Relaxed point defects in Ga6Te5Se (Cmc21)

Each is one defect in a periodic cell, named by the atoms that it adds and removes. Nearby atoms may have rearranged, and its site needn't be the most stable one. Unless it was free, the lattice is the bulk crystal's, which may come from another functional.

One interstitial Se atom (Ga36Se7Te30, charge -2), loosely relaxed in r2SCAN+rVV10:
73
Lattice="-12.0655 0 0 -6.0327 10.4498 0 0 0 -16.7736" pbc="T T T"
Te -14.12 5.913 -15.515
Se -12.051 2.089 -15.158
Te -4.014 2.336 -15.181
Te -16.041 9.17 -15.072
Te -8.072 9.188 -15.085
Te -8.079 2.32 -15.038
Te -10.143 5.73 -14.998
Se -12.118 9.245 -15.041
Se -6.009 5.756 -14.884
Ga -12.306 6.985 -13.953
Ga -10.219 10.423 -13.983
Ga -10.354 3.282 -13.885
Ga -5.975 3.492 -13.859
Ga -7.993 6.824 -13.855
Ga -3.915 6.76 -13.89
Ga -18.042 10.447 -13.938
Ga -13.985 10.368 -13.885
Ga -1.954 1.954 -13.278
Se -13.694 4.291 -12.705
Ga -3.958 0.086 -11.555
Ga -0.106 0.11 -11.509
Ga -10.255 3.373 -11.45
Ga -12.247 6.958 -11.472
Ga -14.042 10.413 -11.458
Ga -6.007 3.484 -11.421
Ga -15.996 6.876 -11.411
Ga -8.063 6.892 -11.449
Ga -14.031 3.633 -10.502
Te -10.16 5.759 -10.28
Te -16.116 9.286 -10.274
Te -8.085 2.321 -10.248
Te -8.067 9.249 -10.248
Te -12.029 9.326 -10.159
Te -6.032 5.797 -10.131
Te -4.135 2.25 -9.96
Te -11.964 2.165 -9.781
Te -14.074 6.111 -9.649
Te -8.026 4.749 -6.652
Te -9.99 1.277 -6.614
Te -1.984 1.251 -6.602
Te -4.002 4.763 -6.601
Te -10.023 8.244 -6.646
Te -14.039 8.299 -6.6
Se -5.997 1.281 -6.501
Se -12.042 4.756 -6.48
Se -6.003 8.243 -6.489
Ga -12.005 0.014 -5.369
Ga -4.09 0.155 -5.366
Ga -6.022 3.491 -5.373
Ga -13.968 3.638 -5.367
Ga -10.1 3.642 -5.368
Ga -12.041 6.993 -5.379
Ga -7.935 7.122 -5.384
Ga -16.125 7.152 -5.371
Ga -7.909 0.195 -5.347
Ga -12.06 7.033 -2.95
Ga -7.988 7.083 -2.954
Ga -12.034 0.062 -2.938
Ga -7.976 0.149 -2.947
Ga -4.035 0.12 -2.936
Ga -6.026 3.535 -2.944
Ga -14.031 3.595 -2.937
Ga -10.06 3.6 -2.94
Ga -16.081 7.103 -2.946
Te -10.031 1.264 -1.693
Te -1.987 1.252 -1.69
Te -4.022 4.75 -1.721
Te -8.025 4.75 -1.684
Te -10.041 8.219 -1.708
Te -14.052 8.262 -1.709
Te -6.01 1.259 -1.58
Te -12.05 4.737 -1.613
Te -6.014 8.217 -1.605

One interstitial Se atom (Ga36Se7Te30, charge -4), loosely relaxed in r2SCAN+rVV10:
73
Lattice="-12.0655 0 0 -6.0327 10.4498 0 0 0 -16.7736" pbc="T T T"
Te -14.065 6.109 -15.48
Se -11.898 2.192 -15.205
Te -4.05 2.312 -15.112
Te -8.024 2.336 -14.923
Te -10.098 5.78 -14.889
Te -8.051 9.238 -14.929
Te -16.098 9.302 -14.858
Se -5.978 5.795 -14.77
Se -12.036 9.314 -14.816
Ga -13.85 3.598 -14.608
Ga -4.049 0.005 -13.671
Ga -0.155 0.235 -13.658
Ga -10.247 3.343 -13.724
Ga -5.98 3.559 -13.688
Ga -15.998 6.859 -13.73
Ga -7.958 6.859 -13.692
Ga -12.199 7.034 -13.705
Ga -13.963 10.398 -13.71
Se -13.575 4.304 -12.418
Ga -1.913 1.972 -11.866
Ga -10.299 3.312 -11.294
Ga -5.955 3.421 -11.257
Ga -15.849 6.72 -11.261
Ga -8.035 6.854 -11.285
Ga -17.964 10.396 -11.255
Ga -14.001 10.413 -11.282
Ga -4.022 0.038 -11.228
Ga -12.259 6.918 -11.216
Te -8.074 2.313 -10.102
Te -10.125 5.699 -10.146
Te -15.985 9.124 -10.107
Te -7.991 9.203 -10.1
Te -5.984 5.771 -10.029
Te -12.033 9.273 -9.956
Te -3.977 2.343 -9.946
Te -12.059 2.089 -9.773
Te -14.034 5.847 -9.608
Te -9.948 7.95 -6.983
Se -6.173 1.327 -6.717
Te -10.127 1.207 -6.58
Te -8.013 4.674 -6.615
Te -14.023 8.246 -6.629
Te -2.203 1 -6.53
Te -4.001 4.658 -6.54
Se -5.973 8.204 -6.461
Se -12.129 4.585 -6.449
Ga -11.934 6.932 -5.54
Ga -7.966 7.075 -5.468
Ga -7.929 0.183 -5.434
Ga -6.043 3.352 -5.379
Ga -10.137 3.581 -5.393
Ga -16.091 7.079 -5.399
Ga -1.971 3.361 -5.333
Ga -10.704 10.157 -5.296
Ga -6.129 10.424 -5.317
Ga -11.877 7.222 -3.116
Ga -7.862 0.221 -3.024
Ga -3.899 0.585 -3.04
Ga -10.035 3.612 -2.971
Ga -16.01 7.067 -2.985
Ga -7.996 7.172 -3.029
Ga -12.029 0.088 -2.875
Ga -13.947 3.5 -2.891
Ga -6.025 3.473 -2.938
Te -13.966 8.296 -1.852
Te -3.981 4.707 -1.762
Te -8.014 4.82 -1.756
Te -9.945 8.436 -1.801
Te -9.96 1.272 -1.739
Te -11.975 4.892 -1.735
Te -5.947 8.175 -1.645
Te -6.067 1.296 -1.451
Te -1.773 1.325 -1.382

One interstitial Se atom (Ga36Se7Te30, charge -1, atomic moments summing to 0.6 μB), loosely relaxed in r2SCAN+rVV10:
73
Lattice="-12.0655 0 0 -6.0327 10.4498 0 0 0 -16.7736" pbc="T T T"
Te -14.11 5.997 -15.473
Se -11.937 2.113 -15.219
Te -4.055 2.254 -15.216
Te -8.054 9.184 -15.065
Te -8.028 2.317 -15.02
Te -10.111 5.735 -14.985
Te -16.081 9.208 -14.992
Se -5.985 5.752 -14.864
Se -12.094 9.256 -14.943
Ga -12.058 0.041 -13.876
Ga -10.264 3.309 -13.852
Ga -12.264 6.981 -13.898
Ga -10.176 10.375 -13.895
Ga -5.951 3.51 -13.812
Ga -7.963 6.819 -13.82
Ga -3.921 6.785 -13.84
Ga -13.988 10.381 -13.828
Ga -1.865 2.211 -13.696
Se -13.736 4.277 -12.663
Ga -10.053 10.444 -11.453
Ga -0.066 0.08 -11.426
Ga -10.205 3.381 -11.408
Ga -5.979 3.482 -11.378
Ga -15.995 6.874 -11.369
Ga -8.029 6.9 -11.413
Ga -12.199 6.968 -11.421
Ga -14.057 10.425 -11.408
Ga -14.048 3.58 -10.479
Te -8.052 2.324 -10.191
Te -10.124 5.769 -10.234
Te -8.057 9.244 -10.177
Te -16.122 9.279 -10.213
Te -6.011 5.794 -10.088
Te -12.052 9.311 -10.095
Te -4.131 2.206 -9.925
Te -11.957 2.189 -9.775
Te -14.05 6.072 -9.646
Te -8.043 4.747 -6.677
Te -10.046 8.237 -6.668
Te -1.997 1.246 -6.632
Te -10.016 1.272 -6.63
Te -4.016 4.75 -6.629
Te -14.065 8.293 -6.618
Se -6.022 1.273 -6.515
Se -12.062 4.747 -6.515
Se -6.015 8.234 -6.531
Ga -7.935 0.196 -5.37
Ga -4.103 0.15 -5.398
Ga -6.042 3.492 -5.402
Ga -13.98 3.631 -5.394
Ga -10.122 3.644 -5.397
Ga -12.062 6.984 -5.418
Ga -16.151 7.136 -5.402
Ga -7.946 7.122 -5.422
Ga -18.061 10.448 -5.399
Ga -12.041 0.051 -2.97
Ga -4.06 0.101 -2.971
Ga -8.002 0.157 -2.976
Ga -6.043 3.533 -2.974
Ga -14.042 3.592 -2.967
Ga -10.073 3.604 -2.969
Ga -12.074 7.034 -2.993
Ga -16.097 7.1 -2.977
Ga -8.003 7.076 -2.988
Te -4.033 4.743 -1.75
Te -14.061 8.273 -1.754
Te -2.007 1.238 -1.742
Te -10.048 1.268 -1.717
Te -8.035 4.747 -1.708
Te -10.057 8.208 -1.735
Te -6.026 1.254 -1.618
Te -12.065 4.746 -1.645
Te -6.028 8.211 -1.632

Ga in place of one Te atom (Ga37Se6Te29, charge +1), relaxed in r2SCAN+rVV10:
72
Lattice="-12.0655 0 0 -6.0327 10.4498 0 0 0 -16.7736" pbc="T T T"
Te -3.934 2.364 -15.059
Te -16.082 9.325 -15.052
Te -7.936 2.322 -14.966
Te -14.037 5.833 -15.002
Te -10.016 5.841 -14.958
Se -5.999 5.902 -14.963
Te -8.046 9.329 -15.011
Se -12.033 9.295 -14.877
Se -12.009 2.34 -14.822
Ga -4.102 0.007 -13.769
Ga -12.048 0.094 -13.755
Ga -10.031 3.432 -13.824
Ga -5.882 3.712 -13.815
Ga -7.903 6.97 -13.765
Ga -4.083 6.959 -13.788
Ga -13.956 3.47 -13.746
Ga -12.048 7.098 -13.725
Ga -13.984 10.343 -13.747
Ga -10.326 3.625 -11.387
Ga -5.979 3.734 -11.385
Ga -0.027 0.039 -11.325
Ga -4.115 0.055 -11.339
Ga -2.032 3.521 -11.314
Ga -8.001 7.005 -11.337
Ga -4.073 6.961 -11.346
Ga -12.125 7.098 -11.285
Ga -14.229 10.373 -11.304
Ga -7.906 2.314 -10.96
Te -4.082 2.38 -10.055
Te -8.102 9.339 -10.085
Te -12.052 2.331 -9.957
Te -14.085 5.838 -10.044
Te -10.026 5.833 -10.044
Te -16.158 9.254 -10.024
Te -6.034 5.881 -9.944
Te -12.123 9.404 -9.942
Te -2.02 1.142 -6.667
Te -10.036 1.163 -6.692
Te -8.049 4.586 -6.697
Te -4.024 4.638 -6.656
Te -14.084 8.104 -6.66
Te -10.061 8.117 -6.666
Se -6.046 1.152 -6.539
Se -12.072 4.63 -6.547
Se -6.046 8.111 -6.544
Ga -7.963 0.031 -5.423
Ga -4.117 0.04 -5.426
Ga -6.033 3.365 -5.415
Ga -13.992 3.52 -5.426
Ga -10.147 3.52 -5.425
Ga -12.07 6.845 -5.423
Ga -7.964 6.975 -5.446
Ga -4.116 7.008 -5.418
Ga -6.023 10.337 -5.443
Ga -6.045 3.414 -2.985
Ga -14.049 3.479 -2.997
Ga -10.093 3.475 -2.996
Ga -12.079 6.895 -2.994
Ga -8.015 6.947 -3.012
Ga -4.061 6.961 -2.992
Ga -14.052 10.443 -2.994
Ga -10.088 10.444 -2.999
Ga -6.036 10.385 -3.011
Te -10.066 1.136 -1.755
Te -2.011 1.135 -1.757
Te -4.033 4.621 -1.753
Te -10.06 8.098 -1.769
Te -8.057 4.617 -1.741
Te -14.086 8.103 -1.744
Te -6.048 8.103 -1.664
Te -6.038 1.125 -1.646
Te -12.071 4.611 -1.644

Ga in place of one Te atom (Ga37Se6Te29, charge -1), relaxed in r2SCAN+rVV10:
72
Lattice="-12.0655 0 0 -6.0327 10.4498 0 0 0 -16.7736" pbc="T T T"
Te -3.987 2.36 -15.094
Te -10.028 5.839 -15.088
Te -16.065 9.313 -15.078
Se -12.122 2.334 -14.976
Te -14.051 5.825 -15.03
Se -5.977 5.89 -14.959
Se -12.003 9.253 -14.986
Te -8.023 9.304 -15.032
Ga -8.047 2.335 -14.59
Ga -7.891 0.02 -13.995
Ga -10.114 3.39 -13.972
Ga -6.095 3.61 -14.017
Ga -10.143 10.438 -13.85
Ga -12.027 0.14 -13.83
Ga -13.998 3.438 -13.811
Ga -7.936 6.913 -13.828
Ga -4.084 6.974 -13.821
Ga -12.009 7.082 -13.818
Ga -10.132 3.513 -11.512
Ga -6.011 3.556 -11.54
Ga -14.045 10.429 -11.531
Ga -4.063 0.009 -11.414
Ga -12.039 0.083 -11.397
Ga -14.046 3.478 -11.382
Ga -12.033 7.04 -11.385
Ga -8.004 6.954 -11.399
Ga -4.046 6.978 -11.396
Te -8.048 2.349 -10.272
Te -4.04 2.344 -10.165
Te -14.056 5.831 -10.155
Te -16.066 9.32 -10.159
Te -8.032 9.314 -10.183
Te -10.038 5.819 -10.136
Te -6.019 5.813 -10.072
Te -12.074 9.333 -10.063
Te -12.055 2.357 -10.04
Te -2.028 1.143 -6.614
Te -10.058 1.168 -6.631
Te -8.056 4.63 -6.63
Te -4.028 4.651 -6.625
Te -14.089 8.119 -6.624
Te -10.059 8.138 -6.619
Se -6.052 1.16 -6.484
Se -12.08 4.641 -6.479
Se -6.052 8.13 -6.471
Ga -7.975 0.043 -5.371
Ga -4.128 0.053 -5.358
Ga -6.039 3.383 -5.373
Ga -14.008 3.522 -5.372
Ga -10.145 3.53 -5.368
Ga -12.07 6.868 -5.372
Ga -7.976 7 -5.367
Ga -4.117 7.018 -5.368
Ga -6.029 10.358 -5.362
Ga -8.035 0.01 -2.939
Ga -4.082 0.01 -2.928
Ga -6.057 3.429 -2.94
Ga -14.069 3.488 -2.943
Ga -10.101 3.488 -2.939
Ga -12.088 6.913 -2.942
Ga -8.033 6.968 -2.935
Ga -4.072 6.97 -2.94
Ga -6.045 10.398 -2.926
Te -2.031 1.148 -1.688
Te -10.065 1.163 -1.665
Te -8.062 4.62 -1.667
Te -4.049 4.633 -1.693
Te -14.096 8.117 -1.689
Te -10.081 8.118 -1.695
Te -6.071 1.153 -1.573
Te -12.089 4.625 -1.6
Te -6.055 8.107 -1.594

Ga in place of one Te atom (Ga37Se6Te29, charge -3), loosely relaxed in r2SCAN+rVV10:
72
Lattice="-12.0655 0 0 -6.0327 10.4498 0 0 0 -16.7736" pbc="T T T"
Ga -8.02 2.328 -15.642
Te -7.984 9.29 -15.067
Se -12.108 2.333 -14.979
Te -3.981 2.33 -15.026
Te -14.051 5.823 -15.025
Te -10.016 5.834 -15.041
Te -16.013 9.34 -15.026
Se -11.967 9.264 -14.96
Se -5.963 5.853 -14.939
Ga -9.851 3.212 -14.179
Ga -7.814 0.353 -14.119
Ga -6.354 3.43 -14.146
Ga -12.016 0.14 -13.858
Ga -7.896 6.917 -13.857
Ga -13.972 3.434 -13.809
Ga -4.094 6.977 -13.826
Ga -12.015 7.092 -13.816
Ga -10.087 10.392 -13.847
Ga -10.02 3.421 -11.674
Ga -6.037 3.496 -11.659
Ga -7.919 0.054 -11.629
Ga -12.009 0.072 -11.421
Ga -14.011 3.48 -11.387
Ga -7.972 6.948 -11.43
Ga -12.026 7.025 -11.387
Ga -4.027 6.974 -11.405
Ga -10.036 10.416 -11.41
Te -8.011 2.346 -10.227
Te -4.022 2.332 -10.216
Te -10.011 5.752 -10.237
Te -15.992 9.344 -10.226
Te -7.973 9.285 -10.165
Te -11.988 2.367 -10.097
Te -14.045 5.824 -10.133
Te -6.001 5.761 -10.132
Te -12.041 9.32 -10.071
Te -2.03 1.157 -6.67
Te -10.091 8.12 -6.665
Te -8.061 4.607 -6.566
Te -10.052 1.17 -6.535
Te -4.075 4.623 -6.528
Te -14.11 8.149 -6.542
Se -6.047 8.103 -6.472
Se -6.077 1.175 -6.419
Se -12.078 4.631 -6.398
Ga -6.078 10.336 -5.371
Ga -4.104 0.035 -5.337
Ga -14.019 3.486 -5.334
Ga -10.136 3.533 -5.26
Ga -12.068 6.887 -5.335
Ga -8.009 7.017 -5.343
Ga -4.134 7.014 -5.31
Ga -7.964 0.068 -5.246
Ga -6.086 3.357 -5.233
Ga -4.229 0.043 -2.889
Ga -2.028 3.45 -2.903
Ga -12.093 6.929 -2.901
Ga -8.087 6.897 -2.901
Ga -4.103 6.969 -2.886
Ga -6.122 10.393 -2.944
Ga -8.065 0.044 -2.799
Ga -6.129 3.39 -2.777
Ga -10.091 3.472 -2.819
Te -2.097 1.115 -1.676
Te -4.061 4.624 -1.65
Te -10.093 8.128 -1.68
Te -10.181 1.117 -1.608
Te -12.122 4.628 -1.579
Te -14.119 8.105 -1.64
Te -6.096 8.106 -1.586
Te -8.101 4.607 -1.474
Te -6.176 1.171 -1.322

Ga in place of one Te atom (Ga37Se6Te29, charge -2, atomic moments summing to 0.5 μB), relaxed in r2SCAN+rVV10:
72
Lattice="-12.0655 0 0 -6.0327 10.4498 0 0 0 -16.7736" pbc="T T T"
Ga -8.004 2.315 -15.153
Te -3.951 2.341 -15.066
Te -10.012 5.831 -15.069
Te -16.022 9.296 -15.056
Te -7.989 9.297 -15.075
Se -12.105 2.324 -14.991
Te -14.032 5.817 -15.038
Se -5.944 5.884 -14.976
Se -11.958 9.237 -14.985
Ga -7.831 0.156 -14.066
Ga -9.965 3.293 -14.099
Ga -6.184 3.536 -14.103
Ga -12.003 0.127 -13.877
Ga -7.895 6.919 -13.875
Ga -10.097 10.41 -13.872
Ga -13.958 3.434 -13.818
Ga -4.069 6.96 -13.826
Ga -11.995 7.076 -13.826
Ga -10.062 3.452 -11.622
Ga -5.992 3.534 -11.63
Ga -13.974 10.443 -11.597
Ga -12.011 0.06 -11.444
Ga -14.001 3.464 -11.397
Ga -7.967 6.946 -11.448
Ga -12.017 7.025 -11.401
Ga -4.016 6.958 -11.405
Ga -10.048 10.435 -11.438
Te -8 2.336 -10.292
Te -4.012 2.336 -10.207
Te -10.006 5.784 -10.214
Te -16.018 9.326 -10.213
Te -7.988 9.291 -10.194
Te -12.002 2.335 -10.087
Te -14.028 5.812 -10.15
Te -5.999 5.785 -10.112
Te -12.027 9.318 -10.081
Te -2.062 1.149 -6.614
Te -10.096 1.157 -6.572
Te -8.084 4.627 -6.586
Te -4.072 4.63 -6.56
Te -14.118 8.126 -6.569
Te -10.105 8.124 -6.614
Se -6.094 1.159 -6.421
Se -12.101 4.631 -6.415
Se -6.073 8.115 -6.436
Ga -8.009 0.048 -5.286
Ga -4.149 0.039 -5.328
Ga -6.092 3.373 -5.287
Ga -14.036 3.507 -5.322
Ga -10.161 3.524 -5.297
Ga -12.098 6.868 -5.323
Ga -8.018 7.008 -5.334
Ga -4.144 7.008 -5.314
Ga -6.088 10.347 -5.332
Ga -4.139 0.015 -2.893
Ga -10.12 3.485 -2.861
Ga -2.044 3.472 -2.897
Ga -12.113 6.92 -2.897
Ga -8.081 6.946 -2.906
Ga -4.104 6.971 -2.893
Ga -6.088 10.404 -2.905
Ga -8.067 0.019 -2.847
Ga -6.105 3.426 -2.846
Te -2.076 1.133 -1.658
Te -10.108 8.123 -1.662
Te -10.123 1.152 -1.607
Te -12.13 4.627 -1.57
Te -8.098 4.629 -1.576
Te -4.074 4.638 -1.64
Te -14.125 8.106 -1.637
Te -6.099 8.11 -1.583
Te -6.109 1.155 -1.474

Ga in place of one Se atom (Ga37Se5Te30, charge +1), loosely relaxed in r2SCAN+rVV10:
72
Lattice="-12.0655 0 0 -6.0327 10.4498 0 0 0 -16.7736" pbc="T T T"
Ga -11.652 2.078 -15.135
Te -7.945 2.343 -15.097
Te -3.961 2.305 -15.1
Te -14.012 5.796 -15.107
Te -9.984 5.925 -15.137
Te -16.06 9.239 -15.092
Te -8.117 9.182 -15.144
Se -5.982 5.803 -14.972
Se -12.064 9.299 -14.98
Ga -10.089 3.592 -14.024
Ga -6.179 10.447 -13.984
Ga -13.98 10.409 -13.855
Ga -5.99 3.616 -13.819
Ga -7.906 6.907 -13.818
Ga -4.099 6.903 -13.812
Ga -12.016 7.101 -13.833
Ga -10.143 10.368 -13.832
Ga -2.235 3.635 -13.664
Ga -10.074 3.486 -11.551
Ga -6.065 10.443 -11.519
Ga -5.991 3.52 -11.393
Ga -7.968 6.92 -11.399
Ga -4.037 6.915 -11.38
Ga -12.037 7.015 -11.401
Ga -14.04 10.414 -11.434
Ga -10.088 10.396 -11.399
Ga -14.03 3.445 -11.258
Te -11.994 2.278 -10.15
Te -8.051 2.327 -10.241
Te -10.033 5.786 -10.19
Te -16.107 9.291 -10.218
Te -8.033 9.264 -10.169
Te -4.029 2.279 -10.112
Te -14.039 5.82 -10.116
Te -6.006 5.786 -10.024
Te -12.076 9.292 -10.044
Te -2.028 1.15 -6.626
Te -10.079 1.172 -6.617
Te -8.072 4.628 -6.632
Te -4.037 4.648 -6.613
Te -14.108 8.131 -6.599
Te -10.082 8.132 -6.62
Se -12.09 4.64 -6.463
Se -6.061 8.132 -6.465
Se -6.072 1.158 -6.441
Ga -4.121 0.054 -5.365
Ga -6.054 3.399 -5.364
Ga -14.015 3.517 -5.367
Ga -10.156 3.534 -5.353
Ga -12.092 6.867 -5.366
Ga -7.988 7 -5.384
Ga -4.132 7.018 -5.355
Ga -6.049 10.36 -5.361
Ga -8.01 0.055 -5.341
Ga -8.062 6.971 -2.956
Ga -8.057 0.004 -2.899
Ga -4.087 0.01 -2.935
Ga -10.113 3.5 -2.921
Ga -6.087 3.451 -2.936
Ga -2.031 3.488 -2.936
Ga -12.129 6.93 -2.936
Ga -4.093 6.969 -2.927
Ga -6.084 10.402 -2.926
Te -2.039 1.162 -1.657
Te -4.072 4.632 -1.686
Te -8.084 4.651 -1.668
Te -14.126 8.117 -1.662
Te -10.112 8.12 -1.72
Te -10.132 1.171 -1.643
Te -6.066 1.155 -1.604
Te -12.11 4.623 -1.596
Te -6.084 8.106 -1.606

Ga in place of one Se atom (Ga37Se5Te30, charge +3), loosely relaxed in r2SCAN+rVV10:
72
Lattice="-12.0655 0 0 -6.0327 10.4498 0 0 0 -16.7736" pbc="T T T"
Ga -12.151 2.142 -16.383
Te -8.038 2.361 -15.082
Te -3.955 2.365 -15.07
Te -14.003 5.839 -15.074
Te -10.035 5.852 -15.078
Te -16.034 9.341 -15.08
Te -8.021 9.338 -15.076
Se -5.984 5.844 -14.97
Se -12.02 9.346 -14.96
Ga -7.897 0.003 -13.815
Ga -4.089 0.004 -13.811
Ga -13.961 3.506 -13.796
Ga -5.997 3.657 -13.832
Ga -7.897 6.933 -13.836
Ga -4.082 6.926 -13.832
Ga -12.017 7.151 -13.814
Ga -9.952 3.603 -13.694
Ga -5.995 10.381 -13.732
Ga -7.952 0.005 -11.39
Ga -5.995 3.545 -11.398
Ga -16.078 6.975 -11.402
Ga -7.957 6.971 -11.404
Ga -12.017 7.082 -11.386
Ga -10.072 10.447 -11.386
Ga -12.025 0.119 -11.277
Ga -13.972 3.476 -11.327
Ga -10.082 3.49 -11.234
Te -3.985 2.355 -10.17
Te -14.024 5.845 -10.183
Te -16.039 9.312 -10.163
Te -8.011 9.304 -10.167
Te -7.989 2.343 -10.143
Te -5.987 5.833 -10.076
Te -10.01 5.88 -10.136
Te -12.033 9.337 -10
Te -12.042 2.363 -9.932
Te -10.089 1.127 -6.632
Te -2.068 1.109 -6.615
Te -8.095 4.599 -6.634
Te -4.085 4.603 -6.639
Te -14.125 8.086 -6.586
Te -10.101 8.088 -6.591
Se -12.118 4.606 -6.468
Se -6.088 8.072 -6.495
Se -6.098 1.11 -6.424
Ga -4.148 0.013 -5.36
Ga -6.091 3.359 -5.368
Ga -14.062 3.495 -5.408
Ga -10.184 3.493 -5.386
Ga -12.113 6.817 -5.359
Ga -8.002 6.958 -5.369
Ga -4.164 6.964 -5.378
Ga -6.068 10.3 -5.426
Ga -8.039 0.008 -5.347
Ga -10.108 3.475 -2.962
Ga -2.083 3.499 -2.979
Ga -6.06 10.317 -2.993
Ga -6.095 3.409 -2.939
Ga -8.076 6.926 -2.939
Ga -4.122 6.93 -2.947
Ga -12.132 6.953 -2.914
Ga -14.076 10.398 -2.896
Ga -10.216 10.379 -2.908
Te -2.027 1.131 -1.756
Te -10.16 1.143 -1.697
Te -8.096 4.599 -1.667
Te -4.091 4.606 -1.67
Te -14.154 8.075 -1.652
Te -6.091 1.132 -1.563
Te -12.129 4.571 -1.628
Te -10.106 8.077 -1.642
Te -6.095 8.079 -1.601

Ga in place of one Se atom (Ga37Se5Te30, charge -3), loosely relaxed in r2SCAN+rVV10:
72
Lattice="-12.0655 0 0 -6.0327 10.4498 0 0 0 -16.7736" pbc="T T T"
Ga -12.073 2.359 -15.762
Te -7.979 2.322 -15.009
Te -4.051 2.348 -15.024
Te -14.099 5.849 -15.021
Te -9.987 5.835 -14.996
Te -16.031 9.261 -15.034
Te -8.014 9.253 -15.008
Se -6.005 5.811 -14.864
Se -12.027 9.283 -14.91
Ga -12.011 0.475 -14.138
Ga -10.424 3.238 -14.129
Ga -13.7 3.281 -14.107
Ga -6.019 3.578 -13.759
Ga -7.94 6.934 -13.762
Ga -4.084 6.948 -13.763
Ga -12.041 7.048 -13.831
Ga -13.964 10.396 -13.823
Ga -10.096 10.413 -13.834
Ga -12.011 0.102 -11.645
Ga -14.005 3.44 -11.626
Ga -10.103 3.42 -11.65
Ga -12.045 6.999 -11.4
Ga -14.008 10.42 -11.389
Ga -10.059 10.447 -11.401
Ga -6.016 3.54 -11.336
Ga -7.998 6.965 -11.347
Ga -4.044 6.961 -11.335
Te -8.062 2.324 -10.185
Te -3.969 2.345 -10.163
Te -10.047 5.744 -10.205
Te -14.05 5.758 -10.19
Te -16.088 9.331 -10.159
Te -7.971 9.344 -10.203
Te -12.052 2.338 -10.135
Te -6.023 5.822 -9.964
Te -12.018 9.284 -10.035
Te -14.122 8.112 -6.697
Te -10.053 8.117 -6.667
Te -10.096 1.181 -6.606
Te -2.016 1.159 -6.571
Te -8.104 4.614 -6.558
Te -4.019 4.636 -6.575
Se -6.059 1.172 -6.541
Se -12.085 4.619 -6.441
Se -6.066 8.151 -6.422
Ga -7.978 0.031 -5.394
Ga -4.149 0.034 -5.404
Ga -6.053 3.362 -5.364
Ga -12.096 6.889 -5.376
Ga -4.108 7.031 -5.361
Ga -13.993 3.524 -5.285
Ga -10.191 3.503 -5.264
Ga -8 7.013 -5.345
Ga -6.035 10.376 -5.283
Ga -8.135 0.02 -2.953
Ga -10.149 10.439 -2.98
Ga -6.072 3.401 -2.934
Ga -12.131 6.818 -2.935
Ga -8.07 6.971 -2.917
Ga -4.07 6.977 -2.932
Ga -14.046 3.469 -2.837
Ga -10.165 3.453 -2.813
Ga -6.074 10.422 -2.835
Te -8.069 4.624 -1.669
Te -4.074 4.631 -1.693
Te -14.098 8.121 -1.71
Te -10.127 8.106 -1.708
Te -6.097 1.11 -1.625
Te -2.117 1.104 -1.629
Te -6.071 8.086 -1.577
Te -10.137 1.147 -1.502
Te -12.112 4.593 -1.407

Ga in place of one Se atom (Ga37Se5Te30, charge +2, atomic moments summing to 0.6 μB), relaxed in r2SCAN+rVV10:
72
Lattice="-12.0655 0 0 -6.0327 10.4498 0 0 0 -16.7736" pbc="T T T"
Ga -12.175 2.148 -16.399
Te -8.061 2.378 -15.051
Te -10.021 5.853 -15.054
Te -8.012 9.354 -15.067
Te -3.921 2.378 -15.036
Te -14 5.785 -15.039
Se -5.988 5.852 -14.963
Se -12.037 9.339 -14.966
Te -16.08 9.383 -15.044
Ga -7.911 0.002 -13.818
Ga -13.742 3.358 -13.804
Ga -5.983 3.658 -13.822
Ga -4.075 6.932 -13.823
Ga -7.89 6.96 -13.814
Ga -12.031 7.137 -13.819
Ga -10.13 10.448 -13.822
Ga -12.081 0.101 -13.719
Ga -10.008 3.594 -13.665
Ga -7.961 0.002 -11.392
Ga -4.055 0.004 -11.391
Ga -6.007 3.571 -11.391
Ga -7.964 6.984 -11.386
Ga -4.031 6.973 -11.393
Ga -12.037 7.077 -11.388
Ga -12.044 0.122 -11.258
Ga -13.997 3.48 -11.349
Ga -10.1 3.487 -11.217
Te -4.007 2.355 -10.16
Te -14.042 5.846 -10.165
Te -16.046 9.316 -10.152
Te -7.992 2.34 -10.139
Te -10.021 5.884 -10.129
Te -8.038 9.313 -10.138
Te -5.999 5.846 -10.039
Te -12.041 9.333 -10.006
Te -12.063 2.368 -9.9
Te -10.084 1.118 -6.628
Te -2.065 1.108 -6.615
Te -8.089 4.597 -6.641
Te -4.079 4.607 -6.643
Te -14.119 8.084 -6.611
Te -10.098 8.087 -6.61
Se -6.086 1.116 -6.469
Se -12.107 4.607 -6.478
Se -6.08 8.074 -6.501
Ga -8.007 0.002 -5.365
Ga -4.156 0.008 -5.377
Ga -6.081 3.35 -5.379
Ga -14.051 3.497 -5.41
Ga -10.175 3.488 -5.388
Ga -12.11 6.822 -5.373
Ga -7.999 6.961 -5.381
Ga -4.153 6.968 -5.381
Ga -6.068 10.296 -5.41
Ga -6.088 3.399 -2.951
Ga -10.1 3.465 -2.965
Ga -2.07 3.485 -2.983
Ga -8.076 6.93 -2.951
Ga -4.11 6.928 -2.952
Ga -6.069 10.321 -2.982
Ga -12.129 6.939 -2.93
Ga -14.056 10.387 -2.928
Ga -10.221 10.38 -2.938
Te -2.064 1.113 -1.771
Te -10.121 1.117 -1.729
Te -8.085 4.6 -1.683
Te -4.083 4.6 -1.685
Te -14.144 8.068 -1.658
Te -10.108 8.076 -1.658
Te -6.09 1.126 -1.57
Te -12.122 4.576 -1.633
Te -6.09 8.068 -1.606
